Relaxed crystal structures

TiV2O6 (Pmn21), relaxed in r2SCAN+U:
{"group": "Pmn2_1", "cell": {"a": 8.919, "b": 4.515, "c": 4.52}, "sites": [["Ti", "2a", 0, 0.2236, 0], ["V", "4b", 0.164, 0.7337, 0.4922], ["O", "2a", 0, 0.5579, 0.2729], ["O", "2a", 0, 0.9485, 0.6603], ["O", "4b", 0.1684, 0.0468, 0.169], ["O", "4b", 0.1676, 0.4525, 0.7661]]}

Ti2V3O10 (Pmn21), relaxed in r2SCAN+U:
{"group": "Pmn2_1", "cell": {"a": 14.841, "b": 4.52, "c": 4.521}, "sites": [["V", "2a", 0, 0.2294, 0.01], ["V", "4b", 0.0992, 0.7276, 0.519], ["Ti", "4b", 0.2013, 0.2405, 0.0285], ["O", "2a", 0, 0.5494, 0.3046], ["O", "2a", 0, 0.9546, 0.7098], ["O", "4b", 0.099, 0.0488, 0.2102], ["O", "4b", 0.0989, 0.4535, 0.8056], ["O", "4b", 0.1997, 0.556, 0.3112], ["O", "4b", 0.1991, 0.948, 0.7028]]}

Ti2V3O10 (Pmn21), relaxed in HSEsol:
{"group": "Pmn2_1", "cell": {"a": 14.665, "b": 4.468, "c": 4.471}, "sites": [["V", "2a", 0, 0.2288, 0.01], ["V", "4b", 0.0992, 0.7263, 0.521], ["Ti", "4b", 0.2014, 0.2398, 0.032], ["O", "2a", 0, 0.5497, 0.3066], ["O", "2a", 0, 0.9547, 0.7097], ["O", "4b", 0.0989, 0.0492, 0.2102], ["O", "4b", 0.0991, 0.4537, 0.8071], ["O", "4b", 0.1997, 0.5563, 0.3125], ["O", "4b", 0.1989, 0.9486, 0.7031]]}

TiV2O6 (P21), relaxed in r2SCAN+U:
{"group": "P2_1", "cell": {"a": 8.912, "b": 4.508, "c": 4.508, "beta": 90.01}, "sites": [["Ti", "2a", 0.0826, 0.022, 0.2457], ["V", "2a", 0.2504, 0.5198, 0.7394], ["V", "2a", 0.4185, 0.0223, 0.2497], ["O", "2a", 0.0834, 0.3059, 0.5566], ["O", "2a", 0.0845, 0.6962, 0.9494], ["O", "2a", 0.2524, 0.2018, 0.0467], ["O", "2a", 0.2522, 0.7976, 0.4532], ["O", "2a", 0.417, 0.2972, 0.5483], ["O", "2a", 0.4171, 0.6998, 0.9533]]}

TiVO4 (P-421m), relaxed in r2SCAN+U:
{"group": "P-42_1m", "cell": {"a": 4.528, "c": 5.927}, "sites": [["Ti", "2c", 0, 0.5, 0.1271], ["V", "2c", 0, 0.5, 0.6276], ["O", "4e", 0.3047, 0.8047, 0.1246], ["O", "4e", 0.2957, 0.7957, 0.6231]]}

TiV2O6 (C2/m), relaxed in r2SCAN+U:
{"group": "C2/m", "cell": {"a": 12.176, "b": 11.154, "c": 6.443, "beta": 106.89}, "sites": [["V", "4i", 0.1009, 0, 0.1849], ["Ti", "8j", 0.101, 0.3334, 0.1974], ["V", "4i", 0.1956, 0, 0.7731], ["V", "8j", 0.1972, 0.3341, 0.7803], ["O", "4i", 0.0585, 0, 0.8717], ["O", "8j", 0.0575, 0.3325, 0.8717], ["O", "4i", 0.1361, 0, 0.5091], ["O", "8j", 0.1345, 0.3293, 0.5128], ["O", "4i", 0.2657, 0, 0.1507], ["O", "8j", 0.2607, 0.3331, 0.1467], ["O", "4i", 0.3615, 0, 0.7843], ["O", "8j", 0.361, 0.3381, 0.7921]]}

TiV2O6 (Pnnm), relaxed in r2SCAN+U:
{"group": "Pnnm", "cell": {"a": 4.499, "b": 13.515, "c": 2.978}, "sites": [["Ti", "2a", 0, 0, 0], ["V", "4g", 0.006, 0.3313, 0], ["O", "4g", 0.2779, 0.2335, 0], ["O", "4g", 0.3065, 0.5679, 0], ["O", "4g", 0.3162, 0.8981, 0]]}

TiV2O6 (Amm2), relaxed in r2SCAN+U:
{"group": "Amm2", "cell": {"a": 2.975, "b": 19.044, "c": 6.403}, "sites": [["Ti", "2a", 0, 0, 0.0079], ["Ti", "2b", 0.5, 0, 0.508], ["V", "4d", 0, 0.1695, 0.531], ["V", "4e", 0.5, 0.1663, 0.0357], ["O", "4d", 0, 0.1031, 0.0113], ["O", "4d", 0, 0.0673, 0.5092], ["O", "4d", 0, 0.2648, 0.5122], ["O", "2b", 0.5, 0, 0.8126], ["O", "2b", 0.5, 0, 0.2048], ["O", "4e", 0.5, 0.1676, 0.3126], ["O", "4e", 0.5, 0.1671, 0.7149]]}

TiV2O6 (Amm2), relaxed in HSEsol:
{"group": "Amm2", "cell": {"a": 2.94, "b": 18.823, "c": 6.325}, "sites": [["Ti", "2a", 0, 0, 0.0079], ["Ti", "2b", 0.5, 0, 0.508], ["V", "4d", 0, 0.1694, 0.5303], ["V", "4e", 0.5, 0.1664, 0.0354], ["O", "4d", 0, 0.1032, 0.0117], ["O", "4d", 0, 0.0673, 0.509], ["O", "4d", 0, 0.2649, 0.5121], ["O", "2b", 0.5, 0, 0.8127], ["O", "2b", 0.5, 0, 0.2048], ["O", "4e", 0.5, 0.1675, 0.313], ["O", "4e", 0.5, 0.1671, 0.7146]]}
